Relaxed crystal structures

Hf2TiCo2Hg2 (I4/mmm), relaxed in r2SCAN:
{"group": "I4/mmm", "cell": {"a": 3.031, "c": 26.379}, "sites": [["Ti", "2a", 0, 0, 0], ["Co", "4e", 0, 0, 0.4454], ["Hf", "4e", 0, 0, 0.1186], ["Hg", "4e", 0, 0, 0.2951]]}
